Relaxed point defects in Mg2PbO4 (P4122)

Each is one defect in a periodic cell, named by the atoms that it adds and removes. Nearby atoms may have rearranged, and its site needn't be the most stable one. Unless it was free, the lattice is the bulk crystal's, which may come from another functional.

O in place of one Pb atom (Mg32O65Pb15, charge -3, atomic moments summing to 0.9 μB), loosely relaxed in r2SCAN:
112
Lattice="-12.4627 0 0 0 -12.4627 0 -6.2314 -6.2314 8.8258" pbc="T T T"
Mg -6.28 -10.951 0.015
O -1.577 -9.472 0.029
O -11.143 -9.365 0.048
Mg -6.247 -4.783 0.011
Pb -3.129 -4.818 0.01
O -7.777 -3.234 0.001
O -1.535 -3.249 0.013
O -1.49 -12.442 0.14
Mg -12.256 -11.076 0.06
O -7.742 -6.158 0.116
O -1.51 -6.201 0.112
O -7.487 -0.183 0.259
Mg -10.956 -7.762 1.092
Mg -4.76 -7.81 1.111
Mg -10.88 -1.531 1.092
Mg -4.699 -1.517 1.117
Pb -7.818 -9.373 2.036
O -12.492 -10.963 2.148
O -6.264 -10.932 2.093
O -12.488 -4.715 2.102
O -6.246 -4.696 2.111
O -9.204 -13.978 2.249
O -2.976 -13.977 2.214
Mg -13.884 -12.45 2.219
O -2.975 -10.942 2.205
Pb -13.869 -9.344 2.185
O -9.283 -7.654 2.214
O -3 -7.743 2.181
Mg -13.897 -6.216 2.217
Mg -7.661 -6.221 2.215
O -9.21 -4.664 2.197
O -2.978 -4.695 2.201
Pb -13.873 -3.095 2.214
Pb -7.632 -3.077 2.21
O -12.472 -13.963 2.33
Mg -7.704 -12.36 2.299
O -6.339 -7.757 2.302
O -12.516 -7.705 2.338
O -6.259 -13.934 2.351
O -9.138 -10.944 2.451
Mg -10.87 -10.883 3.293
Mg -4.711 -10.901 3.278
Mg -10.901 -4.663 3.322
Mg -4.666 -4.639 3.39
O -13.985 -12.488 4.309
O -13.988 -6.249 4.297
O -7.762 -6.214 4.302
O -13.956 -15.42 4.397
O -10.942 -15.424 4.436
O -7.768 -15.437 4.411
O -4.725 -15.375 4.413
Mg -12.466 -13.864 4.416
Pb -9.342 -13.863 4.437
Pb -3.145 -13.888 4.44
O -7.708 -12.519 4.393
O -14.001 -9.2 4.382
O -10.984 -9.18 4.441
O -7.793 -9.155 4.392
O -4.736 -9.229 4.39
Mg -6.28 -7.686 4.358
Mg -12.489 -7.633 4.415
Pb -9.346 -7.637 4.406
Pb -3.161 -7.64 4.358
O -4.792 -6.31 4.437
Mg -6.21 -13.912 4.471
O -10.96 -12.471 4.535
O -4.727 -12.455 4.525
O -10.97 -6.244 4.532
Mg -14.054 -10.897 5.501
Mg -7.822 -10.859 5.467
Mg -14.069 -4.667 5.549
Mg -7.749 -4.661 5.548
O -15.848 -4.704 6.269
O -6.247 -7.752 6.45
O -6.16 -14.002 6.525
O -12.424 -13.934 6.49
O -15.751 -7.848 6.508
O -12.478 -7.715 6.506
Pb -11.062 -15.567 6.639
O -9.483 -13.971 6.628
O -15.674 -13.911 6.622
Mg -4.826 -12.476 6.62
Mg -11.051 -12.439 6.615
O -15.742 -10.93 6.627
O -9.512 -10.918 6.639
Pb -11.073 -9.314 6.623
Pb -4.869 -9.347 6.589
O -9.506 -7.737 6.63
Mg -11.058 -6.212 6.627
O -9.494 -4.7 6.614
O -12.444 -17.186 6.721
O -6.252 -10.96 6.721
O -12.463 -10.934 6.729
Mg -4.751 -6.191 6.658
O -6.221 -17.192 6.761
Pb -17.16 -15.631 6.793
Mg -13.994 -13.984 7.732
Mg -7.732 -14.038 7.717
Mg -14.112 -7.785 7.662
Mg -7.757 -7.754 7.722
O -14.826 -5.944 8.286
O -17.269 -6.377 8.638
O -17.213 -12.405 8.715
O -10.983 -12.428 8.719
O -10.957 -6.184 8.713
Pb -9.317 -17.289 8.817
O -10.878 -15.715 8.803
O -13.735 -15.567 8.796
Pb -15.599 -11.029 8.822
Mg -6.243 -11.026 8.819
O -17.19 -9.498 8.81
O -10.956 -9.47 8.822

O in place of one Pb atom (Mg32O65Pb15, charge +1, atomic moments summing to 2.5 μB), loosely relaxed in r2SCAN:
112
Lattice="-12.4627 0 0 0 -12.4627 0 -6.2314 -6.2314 8.8258" pbc="T T T"
O -9.35 -11.737 -0.001
Mg -12.401 -10.975 0.032
O -1.503 -9.496 0.007
O -11.051 -9.388 0.032
Pb -9.347 -4.814 0
Mg -6.234 -4.799 0.005
O -1.519 -3.256 0.001
O -7.766 -3.247 0.024
O -8.159 -12.508 0.072
O -1.438 -12.424 0.099
O -7.736 -6.189 0.116
O -1.495 -6.204 0.109
Mg -4.7 -7.784 1.089
Mg -10.914 -7.72 1.136
Mg -4.685 -1.554 1.097
Mg -10.828 -1.692 1.209
O -6.341 -10.976 2.028
O -12.469 -10.963 2.092
Pb -7.731 -9.339 2.142
O -12.464 -4.708 2.095
O -6.239 -4.718 2.103
O -2.965 -13.969 2.188
Mg -13.863 -12.461 2.194
O -2.979 -10.943 2.174
Pb -13.864 -9.344 2.195
O -2.978 -7.757 2.181
O -9.22 -7.719 2.228
Mg -13.87 -6.216 2.196
Mg -7.644 -6.219 2.212
O -9.203 -4.691 2.202
O -2.959 -4.702 2.189
Pb -13.867 -3.104 2.187
Pb -7.628 -3.123 2.236
O -12.453 -13.958 2.292
O -9.179 -13.997 2.28
O -6.289 -13.928 2.285
Mg -7.725 -12.44 2.28
O -6.283 -7.754 2.299
O -12.492 -7.724 2.327
O -9.202 -10.961 2.379
Mg -4.73 -10.906 3.253
Mg -10.895 -4.671 3.326
Mg -4.65 -4.642 3.301
Mg -10.952 -10.891 3.365
O -13.963 -12.475 4.283
O -7.738 -12.472 4.338
O -13.975 -6.258 4.278
O -7.729 -6.237 4.32
O -13.968 -15.407 4.373
O -10.935 -15.433 4.436
O -7.727 -15.432 4.435
O -4.696 -15.421 4.439
Mg -12.456 -13.872 4.405
Mg -6.222 -13.885 4.43
Pb -3.12 -13.855 4.384
O -13.994 -9.204 4.385
O -10.96 -9.175 4.446
O -7.771 -9.189 4.382
O -4.738 -9.201 4.384
Mg -6.247 -7.658 4.392
Mg -12.47 -7.641 4.414
Pb -9.348 -7.621 4.436
Pb -3.13 -7.648 4.355
Pb -9.335 -13.876 4.466
O -10.953 -12.488 4.541
O -4.734 -12.468 4.502
O -10.967 -6.242 4.539
O -4.727 -6.238 4.483
Mg -13.967 -4.661 5.449
Mg -14.033 -10.904 5.496
Mg -7.817 -10.876 5.519
Mg -7.736 -4.673 5.565
O -15.73 -4.739 6.421
O -12.436 -13.955 6.49
O -6.185 -13.985 6.518
O -15.751 -7.768 6.541
O -12.476 -7.723 6.526
O -6.181 -7.699 6.532
Mg -4.746 -6.217 6.546
Pb -11.061 -15.574 6.627
O -15.709 -13.958 6.594
O -9.487 -13.988 6.641
Mg -4.823 -12.453 6.609
Mg -11.06 -12.446 6.623
O -15.725 -10.923 6.622
O -9.508 -10.929 6.634
Pb -4.84 -9.356 6.582
Pb -11.065 -9.333 6.632
O -9.501 -7.737 6.632
Mg -11.066 -6.227 6.628
O -9.483 -4.709 6.646
O -12.46 -17.191 6.732
Pb -4.746 -15.568 6.679
O -6.228 -10.951 6.721
O -12.466 -10.939 6.729
O -6.124 -17.211 6.797
Mg -14.1 -7.919 7.613
Mg -14.011 -13.95 7.685
Mg -7.765 -14.016 7.731
Mg -7.783 -7.786 7.724
O -17.191 -12.42 8.705
O -10.971 -12.433 8.712
O -16.767 -6.28 8.75
O -11.028 -6.191 8.724
Pb -9.349 -17.311 8.822
Mg -12.524 -17.2 8.792
O -10.953 -15.725 8.815
O -13.873 -15.612 8.791
Pb -9.347 -11.057 8.824
Mg -6.232 -11.032 8.818
O -17.162 -9.481 8.795
O -10.945 -9.487 8.818

Mg in place of one O atom (Mg33O63Pb16, charge +2), loosely relaxed in r2SCAN:
112
Lattice="-12.4627 0 0 0 -12.4627 0 -6.2314 -6.2314 8.8258" pbc="T T T"
Mg -12.397 -11.072 0.021
Mg -6.25 -11.048 0.004
Pb -3.108 -11.047 0.03
Mg -6.068 -7.802 0.005
Mg -0.025 -4.861 0.013
Mg -6.258 -4.831 0.033
Pb -3.153 -4.748 0.034
O -10.956 -3.293 0.013
O -7.782 -3.324 0.006
O -4.773 -3.29 0.037
O -1.52 -3.295 0.034
O -7.758 -12.402 0.109
O -1.479 -12.4 0.124
Pb -9.302 -10.922 0.06
O -1.79 -9.261 0.069
O -7.666 -6.4 0.121
O -1.717 -6.37 0.121
Mg -3.368 -7.811 0.448
Mg -10.933 -7.794 1.14
Mg -10.89 -1.55 1.091
Mg -4.699 -1.536 1.096
O -12.436 -10.954 2.088
O -6.178 -11.007 2.054
O -12.518 -4.783 2.085
O -6.344 -4.821 2.105
O -2.956 -1.532 2.149
O -9.197 -13.955 2.213
Mg -13.847 -12.466 2.202
Mg -7.633 -12.385 2.21
O -2.93 -10.939 2.21
O -9.085 -10.767 2.215
O -9.262 -4.658 2.172
O -2.99 -4.726 2.202
Pb -13.851 -3.134 2.235
Pb -7.65 -3.103 2.199
O -12.475 -13.979 2.311
O -6.275 -13.969 2.295
Pb -13.813 -9.378 2.321
Pb -7.363 -9.184 2.298
O -2.893 -7.783 2.323
O -9.333 -7.614 2.282
Mg -13.902 -6.247 2.292
Mg -7.904 -6.149 2.29
O -12.489 -7.733 2.373
Mg -10.824 -10.879 3.3
Mg -4.663 -10.878 3.286
Mg -10.944 -4.718 3.308
Mg -4.726 -4.737 3.294
O -4.74 -15.465 4.349
Pb -3.171 -13.865 4.305
O -13.979 -12.497 4.309
O -7.759 -12.465 4.319
O -7.754 -6.284 4.308
O -13.989 -15.41 4.426
O -10.98 -15.422 4.395
O -7.795 -15.444 4.398
Mg -12.482 -13.865 4.403
Pb -9.352 -13.86 4.389
Mg -6.241 -13.86 4.358
O -4.816 -9.175 4.448
Pb -9.415 -7.699 4.418
O -14.018 -6.248 4.358
O -10.968 -12.484 4.531
O -4.743 -12.461 4.463
O -14.022 -9.21 4.485
O -11.022 -9.234 4.462
Mg -12.506 -7.624 4.483
Pb -3.173 -7.647 4.462
O -7.795 -9.159 4.591
O -4.809 -6.286 4.56
O -10.982 -6.243 4.583
Mg -6.345 -7.64 4.724
Mg -14.029 -10.928 5.543
Mg -14.04 -4.669 5.546
Mg -7.801 -4.697 5.512
Mg -7.829 -10.894 5.555
O -6.178 -13.978 6.393
Pb -11.033 -15.65 6.535
Pb -4.849 -15.634 6.542
O -15.872 -13.974 6.465
O -9.506 -14.005 6.639
Mg -4.838 -12.463 6.557
Mg -11.027 -12.448 6.592
O -15.735 -10.986 6.646
Pb -11.117 -9.354 6.636
O -15.765 -7.786 6.646
O -12.482 -7.735 6.57
O -12.431 -17.203 6.732
O -15.726 -17.15 6.657
O -12.447 -13.975 6.705
O -9.536 -10.964 6.695
Pb -4.857 -9.376 6.666
O -9.545 -7.781 6.659
O -6.199 -7.718 6.69
Mg -11.05 -6.262 6.652
Mg -4.778 -6.236 6.716
O -9.475 -4.722 6.661
O -6.253 -17.197 6.769
O -12.456 -11.006 6.783
O -6.248 -10.999 6.767
Mg -14.321 -14.064 7.504
Mg -7.675 -14.013 7.527
Mg -14.074 -7.778 7.757
Mg -7.838 -7.791 7.78
O -13.871 -15.595 8.702
O -17.201 -12.478 8.694
O -10.948 -6.172 8.723
O -17.116 -18.621 8.773
O -17.202 -15.678 8.773
O -10.939 -15.536 8.791
O -10.949 -12.574 8.778
Pb -15.602 -11.088 8.82

Mg in place of one O atom (Mg33O63Pb16, charge +4), loosely relaxed in r2SCAN:
112
Lattice="-12.4627 0 0 0 -12.4627 0 -6.2314 -6.2314 8.8258" pbc="T T T"
Mg -12.439 -11.068 0.01
Mg -6.238 -10.978 0.024
Pb -3.114 -11.037 0.033
Mg -0.01 -4.868 0.013
Mg -6.23 -4.816 0.041
Pb -3.126 -4.742 0.023
O -10.949 -3.302 0.004
O -7.765 -3.318 0.019
O -4.753 -3.283 0.025
O -1.5 -3.297 0.031
O -7.742 -12.374 0.112
O -1.5 -12.396 0.121
O -7.593 -9.261 0.125
O -1.765 -9.268 0.06
O -1.697 -6.371 0.11
O -7.627 -6.394 0.182
Mg -3.338 -7.796 0.447
Mg -10.916 -7.819 1.116
Mg -10.918 -1.59 1.102
Mg -4.679 -1.542 1.097
O -12.473 -10.954 2.073
O -6.3 -10.859 2.118
O -12.505 -4.773 2.078
O -6.319 -4.806 2.119
O -2.952 -1.528 2.149
O -9.2 -13.993 2.199
Mg -13.868 -12.47 2.199
Mg -7.67 -12.487 2.187
O -9.285 -10.991 2.19
O -2.963 -10.92 2.208
O -9.267 -4.696 2.182
O -2.97 -4.726 2.192
Pb -13.852 -3.132 2.235
Pb -7.637 -3.112 2.21
O -12.481 -13.975 2.32
O -6.271 -13.951 2.28
Pb -7.847 -9.461 2.305
Pb -13.825 -9.368 2.315
O -9.153 -7.751 2.271
O -2.871 -7.77 2.326
Mg -13.871 -6.243 2.281
Mg -7.871 -6.098 2.277
O -12.443 -7.745 2.365
Mg -4.669 -10.822 3.308
Mg -10.955 -4.675 3.301
Mg -4.689 -4.716 3.287
Mg -10.961 -10.93 3.352
O -4.735 -15.446 4.341
Pb -3.166 -13.843 4.303
O -13.979 -12.483 4.307
O -7.771 -12.451 4.283
O -7.724 -6.297 4.283
O -13.995 -15.402 4.424
O -10.986 -15.413 4.405
O -7.793 -15.431 4.395
Mg -12.505 -13.875 4.411
Pb -9.366 -13.855 4.388
Mg -6.231 -13.842 4.353
O -4.747 -12.434 4.449
O -7.727 -9.161 4.425
O -4.795 -9.138 4.44
O -13.983 -6.242 4.351
O -13.985 -9.2 4.484
O -10.926 -9.206 4.45
Pb -15.6 -7.627 4.469
Mg -12.487 -7.625 4.466
Pb -9.395 -7.616 4.511
O -4.796 -6.276 4.541
O -10.997 -12.506 4.564
O -10.972 -6.218 4.575
Mg -6.285 -7.643 4.685
Mg -14.03 -10.923 5.542
Mg -14.024 -4.653 5.517
Mg -7.799 -4.675 5.514
Mg -7.803 -10.917 5.558
O -6.168 -13.963 6.389
Pb -11.024 -15.639 6.538
Pb -4.847 -15.618 6.516
O -15.857 -13.982 6.476
O -9.505 -14.002 6.637
Mg -4.82 -12.457 6.553
Mg -11.025 -12.448 6.603
Pb -11.111 -9.363 6.642
O -12.46 -7.731 6.559
O -6.24 -7.746 6.637
O -15.717 -4.698 6.632
O -15.724 -10.98 6.652
O -9.517 -10.945 6.672
Pb -4.844 -9.369 6.662
O -15.764 -7.767 6.652
O -9.522 -7.771 6.677
Mg -4.837 -6.251 6.668
Mg -11.085 -6.236 6.69
O -9.489 -4.734 6.657
O -12.465 -17.159 6.776
O -6.247 -17.182 6.76
O -12.471 -13.988 6.753
O -12.453 -11.003 6.782
O -6.23 -10.993 6.758
Mg -7.668 -14.013 7.518
Mg -14.343 -14.019 7.579
Mg -14.053 -7.794 7.744
Mg -7.818 -7.793 7.812
O -17.157 -12.491 8.707
O -17.201 -6.233 8.726
O -10.988 -18.597 8.772
Pb -15.621 -17.309 8.795
O -17.128 -15.722 8.772
O -10.93 -15.526 8.808
Mg -12.252 -14.009 8.8
O -10.925 -12.559 8.778
Pb -15.589 -11.063 8.822

Mg in place of one O atom (Mg33O63Pb16, charge -2), loosely relaxed in r2SCAN:
112
Lattice="-12.4627 0 0 0 -12.4627 0 -6.2314 -6.2314 8.8258" pbc="T T T"
O -1.538 -12.462 0.036
Mg -12.435 -4.839 0.049
O -7.693 -6.214 0.091
O -1.486 -6.248 0.102
Pb -9.356 -4.883 0.076
O -10.919 -3.278 0.062
O -7.557 -0.116 0.08
Pb -9.41 -11.192 0.181
Mg -10.961 -7.789 1.125
Mg -4.739 -7.817 1.064
Mg -10.915 -1.543 1.092
Mg -4.628 -1.524 1.066
O -6.069 -11.047 1.967
O -12.588 -10.944 2.01
Pb -7.663 -9.409 2.04
Pb -1.49 -9.307 2.044
O -9.126 -13.901 2.142
Mg -13.929 -12.473 2.09
Mg -7.36 -12.533 2.075
O -2.983 -10.941 2.127
O -12.475 -4.755 2.1
O -6.202 -4.752 2.069
Pb -7.576 -3.118 2.146
O -2.944 -13.953 2.182
O -3.017 -7.737 2.177
O -9.332 -7.469 2.217
Mg -7.606 -6.259 2.2
Mg -13.898 -6.218 2.225
O -2.966 -4.724 2.203
O -9.165 -4.641 2.245
Pb -13.856 -3.112 2.2
O -12.483 -13.927 2.315
O -6.24 -7.761 2.335
O -12.547 -7.736 2.322
O -6.12 -14.026 2.376
Mg -4.654 -10.906 3.261
Mg -10.9 -4.698 3.304
Mg -4.658 -4.684 3.335
Mg -12.237 -10.925 3.918
O -7.941 -12.166 4.149
Mg -9.509 -10.786 4.223
O -10.952 -15.404 4.345
Pb -9.315 -13.901 4.335
O -13.797 -12.306 4.281
O -13.854 -9.363 4.34
Pb -9.311 -7.602 4.347
O -13.976 -6.27 4.311
O -7.669 -6.247 4.296
O -13.939 -15.417 4.41
O -7.672 -15.393 4.366
Mg -6.116 -13.969 4.416
Mg -12.434 -13.883 4.362
Pb -15.531 -13.82 4.421
O -10.89 -12.305 4.431
O -10.945 -9.387 4.377
Mg -12.471 -7.681 4.368
Mg -6.201 -7.677 4.373
Pb -3.108 -7.683 4.4
O -4.656 -15.46 4.461
O -4.741 -12.442 4.533
O -4.689 -9.247 4.451
O -10.984 -6.293 4.489
O -4.706 -6.274 4.518
O -8.014 -9.339 4.635
Mg -7.753 -4.651 5.474
Mg -14.067 -4.672 5.567
Mg -14.164 -10.878 5.666
Mg -7.564 -10.916 5.725
O -12.402 -13.895 6.405
O -6.216 -13.921 6.441
O -12.449 -7.757 6.424
O -6.22 -7.767 6.431
O -9.476 -13.94 6.532
O -9.459 -10.966 6.52
Mg -11.052 -6.226 6.54
O -9.492 -4.688 6.516
Pb -11.074 -15.561 6.569
O -15.688 -13.918 6.628
Mg -11.002 -12.456 6.584
Mg -4.777 -12.48 6.649
O -12.408 -10.945 6.609
Pb -11.016 -9.294 6.645
O -15.663 -7.795 6.595
O -9.505 -7.708 6.573
Mg -4.821 -6.206 6.601
O -12.403 -4.749 6.627
O -6.217 -17.176 6.679
Pb -4.769 -15.579 6.68
O -15.766 -10.949 6.704
Pb -4.79 -9.301 6.703
O -15.738 -4.743 6.685
O -6.095 -10.974 6.857
Mg -13.958 -14.019 7.68
Mg -7.77 -14.027 7.655
Mg -13.973 -7.816 7.701
Mg -7.775 -7.794 7.657
O -13.739 -15.669 8.63
O -17.362 -6.367 8.606
O -10.936 -6.251 8.602
Mg -12.475 -17.279 8.731
Pb -9.368 -17.31 8.732
O -10.873 -15.71 8.734
O -7.816 -15.729 8.714
O -17.201 -12.467 8.738
O -10.97 -12.46 8.651
Mg -6.241 -17.303 8.757
O -17.391 -15.621 8.797
Mg -12.453 -11.06 8.794
Pb -9.336 -11.086 8.824
O -13.946 -9.545 8.779
O -10.941 -9.495 8.812
O -7.748 -9.506 8.793

Mg in place of one O atom (Mg33O63Pb16, charge +3, atomic moments summing to 0.8 μB), loosely relaxed in r2SCAN:
112
Lattice="-12.4627 0 0 0 -12.4627 0 -6.2314 -6.2314 8.8258" pbc="T T T"
Mg -12.412 -11.073 0.016
Pb -9.337 -10.987 0.011
Mg -6.242 -11.016 0.004
Pb -3.107 -11.044 0.03
Mg -0.018 -4.866 0.014
Mg -6.245 -4.827 0.04
Pb -3.142 -4.747 0.034
O -10.952 -3.297 0.01
O -7.775 -3.322 0.014
O -4.766 -3.289 0.034
O -1.512 -3.298 0.033
O -7.749 -12.389 0.107
O -1.485 -12.398 0.123
O -1.781 -9.262 0.065
O -1.707 -6.37 0.117
O -7.647 -6.406 0.157
Mg -3.357 -7.807 0.448
Mg -10.923 -7.81 1.125
Mg -10.902 -1.567 1.094
Mg -4.687 -1.539 1.095
O -12.448 -10.953 2.081
O -6.221 -10.949 2.075
O -12.51 -4.779 2.083
O -6.334 -4.813 2.114
O -2.952 -1.53 2.148
O -9.197 -13.967 2.206
Mg -13.854 -12.467 2.201
Mg -7.655 -12.432 2.196
O -9.163 -10.853 2.203
O -2.941 -10.93 2.207
O -9.264 -4.676 2.177
O -2.981 -4.727 2.2
Pb -13.85 -3.134 2.234
Pb -7.643 -3.104 2.204
O -12.477 -13.977 2.314
O -6.273 -13.954 2.285
Pb -13.816 -9.372 2.319
Pb -7.615 -9.31 2.299
O -2.88 -7.778 2.323
O -9.255 -7.684 2.281
Mg -13.885 -6.246 2.287
Mg -7.889 -6.124 2.286
O -12.463 -7.74 2.369
Mg -10.88 -10.9 3.323
Mg -4.658 -10.843 3.297
Mg -10.949 -4.696 3.306
Mg -4.71 -4.728 3.292
O -4.739 -15.455 4.343
Pb -3.169 -13.853 4.302
O -13.978 -12.491 4.307
O -7.765 -12.457 4.302
O -7.741 -6.292 4.297
O -13.991 -15.405 4.424
O -10.981 -15.416 4.399
O -7.793 -15.437 4.395
Mg -12.491 -13.869 4.405
Pb -9.358 -13.857 4.39
Mg -6.235 -13.846 4.354
O -4.809 -9.155 4.445
O -14 -6.246 4.354
O -10.979 -12.492 4.545
O -4.744 -12.444 4.453
O -14.005 -9.207 4.484
O -10.979 -9.218 4.463
O -7.777 -9.161 4.544
Pb -9.407 -7.658 4.476
Mg -12.498 -7.627 4.476
Pb -3.155 -7.638 4.463
O -4.803 -6.283 4.551
O -10.977 -6.232 4.58
Mg -6.318 -7.647 4.704
Mg -14.029 -10.927 5.542
Mg -14.033 -4.661 5.528
Mg -7.799 -4.687 5.511
Mg -7.82 -10.91 5.565
O -6.175 -13.969 6.39
Pb -11.027 -15.643 6.534
Pb -4.851 -15.625 6.527
O -15.869 -13.977 6.466
O -9.506 -14.003 6.639
Mg -4.83 -12.46 6.554
Mg -11.028 -12.449 6.598
Pb -11.119 -9.361 6.644
O -15.765 -7.779 6.646
O -12.473 -7.734 6.567
O -15.721 -4.691 6.643
O -12.446 -17.182 6.747
O -12.457 -13.98 6.728
O -15.729 -10.984 6.65
O -9.531 -10.957 6.689
Pb -4.852 -9.374 6.665
O -9.538 -7.775 6.675
O -6.216 -7.73 6.667
Mg -11.069 -6.25 6.672
Mg -4.804 -6.244 6.694
O -9.481 -4.726 6.658
O -6.249 -17.191 6.764
O -12.458 -11.008 6.786
O -6.24 -10.998 6.766
Mg -14.334 -14.038 7.531
Mg -7.672 -14.012 7.524
Mg -14.067 -7.785 7.751
Mg -7.827 -7.793 7.798
O -10.966 -18.616 8.747
O -17.179 -12.485 8.701
O -17.17 -15.699 8.769
O -13.865 -15.559 8.79
O -10.94 -15.535 8.798
Mg -12.281 -14.028 8.815
O -10.94 -12.571 8.781
Pb -15.597 -11.075 8.821
O -17.147 -6.189 8.752

Mg in place of one Pb atom (Mg33O64Pb15, charge -2), loosely relaxed in r2SCAN:
112
Lattice="-12.4627 0 0 0 -12.4627 0 -6.2314 -6.2314 8.8258" pbc="T T T"
Mg -12.35 -11.071 0.033
Pb -3.115 -11.055 -0.001
O -10.924 -9.506 0.023
O -1.537 -9.485 0.021
O -7.753 -3.262 0.005
O -1.526 -3.257 0.012
O -7.794 -12.42 0.093
O -1.505 -12.439 0.125
O -7.732 -6.21 0.105
O -1.505 -6.213 0.107
Mg -10.904 -7.833 1.076
Mg -4.702 -7.806 1.107
Mg -10.88 -1.486 1.059
Mg -4.69 -1.538 1.095
Mg -7.712 -12.439 2.111
O -12.503 -10.957 2.13
O -6.252 -10.965 2.083
O -9.215 -10.943 2.148
Pb -7.725 -9.393 2.1
O -12.482 -4.726 2.096
O -6.243 -4.728 2.098
O -9.211 -14.018 2.232
O -2.978 -13.986 2.216
Mg -13.883 -12.456 2.208
O -2.982 -10.936 2.203
Pb -13.871 -9.345 2.201
O -9.23 -7.704 2.216
O -2.982 -7.745 2.214
Mg -13.881 -6.228 2.21
Mg -7.646 -6.245 2.204
O -9.196 -4.707 2.196
O -2.971 -4.703 2.194
Pb -13.861 -3.106 2.213
Pb -7.636 -3.109 2.204
O -12.474 -13.963 2.312
O -6.25 -13.971 2.322
O -6.284 -7.765 2.303
O -12.487 -7.727 2.314
Mg -10.856 -10.9 3.248
Mg -4.705 -10.901 3.291
Mg -10.898 -4.668 3.31
Mg -4.672 -4.662 3.337
O -13.976 -12.482 4.301
O -7.732 -12.489 4.301
O -13.973 -6.235 4.305
O -7.734 -6.239 4.302
O -13.98 -15.435 4.404
O -10.942 -15.425 4.421
O -7.755 -15.44 4.402
O -4.697 -15.43 4.442
Mg -12.462 -13.867 4.409
Pb -9.343 -13.86 4.406
Mg -6.226 -13.895 4.427
Pb -3.126 -13.877 4.428
O -13.987 -9.195 4.399
O -10.949 -9.2 4.416
O -7.768 -9.199 4.376
O -4.712 -9.208 4.417
Mg -6.24 -7.662 4.392
Mg -12.468 -7.636 4.408
Pb -9.337 -7.644 4.396
Pb -3.123 -7.63 4.416
O -10.956 -12.468 4.515
O -4.732 -12.474 4.518
O -10.953 -6.252 4.519
O -4.734 -6.259 4.517
Mg -14.031 -10.901 5.511
Mg -7.794 -10.894 5.483
Mg -7.761 -4.669 5.532
Mg -14.073 -4.67 5.576
O -12.442 -13.957 6.503
O -6.182 -13.996 6.515
O -12.454 -7.732 6.504
O -6.215 -7.74 6.495
Pb -11.06 -15.575 6.62
O -9.484 -13.978 6.606
O -15.699 -13.936 6.605
Mg -11.048 -12.459 6.61
Mg -4.82 -12.477 6.617
O -15.732 -10.937 6.626
O -9.494 -10.932 6.626
Pb -11.066 -9.338 6.609
Pb -4.832 -9.342 6.616
O -15.718 -7.79 6.587
O -9.489 -7.755 6.606
Mg -11.046 -6.225 6.612
O -9.485 -4.703 6.621
O -6.214 -17.196 6.741
Pb -17.204 -15.623 6.718
O -12.446 -10.957 6.727
O -6.224 -10.961 6.724
Mg -4.754 -6.208 6.709
O -15.715 -4.712 6.675
O -12.426 -4.726 6.694
Mg -14.023 -14.063 7.742
Mg -7.763 -14.036 7.712
Mg -7.775 -7.77 7.724
Mg -14.049 -7.717 7.759
O -17.195 -12.441 8.716
O -10.961 -12.444 8.714
O -17.133 -6.187 8.726
O -10.961 -6.205 8.696
Mg -15.579 -17.324 8.824
Mg -12.578 -17.3 8.789
O -14.003 -15.734 8.798
O -10.926 -15.719 8.8
Pb -15.578 -11.058 8.823
Pb -9.348 -11.056 8.821
Mg -12.468 -11.045 8.824
Mg -6.229 -11.045 8.823
O -17.173 -9.494 8.815
O -10.939 -9.489 8.811
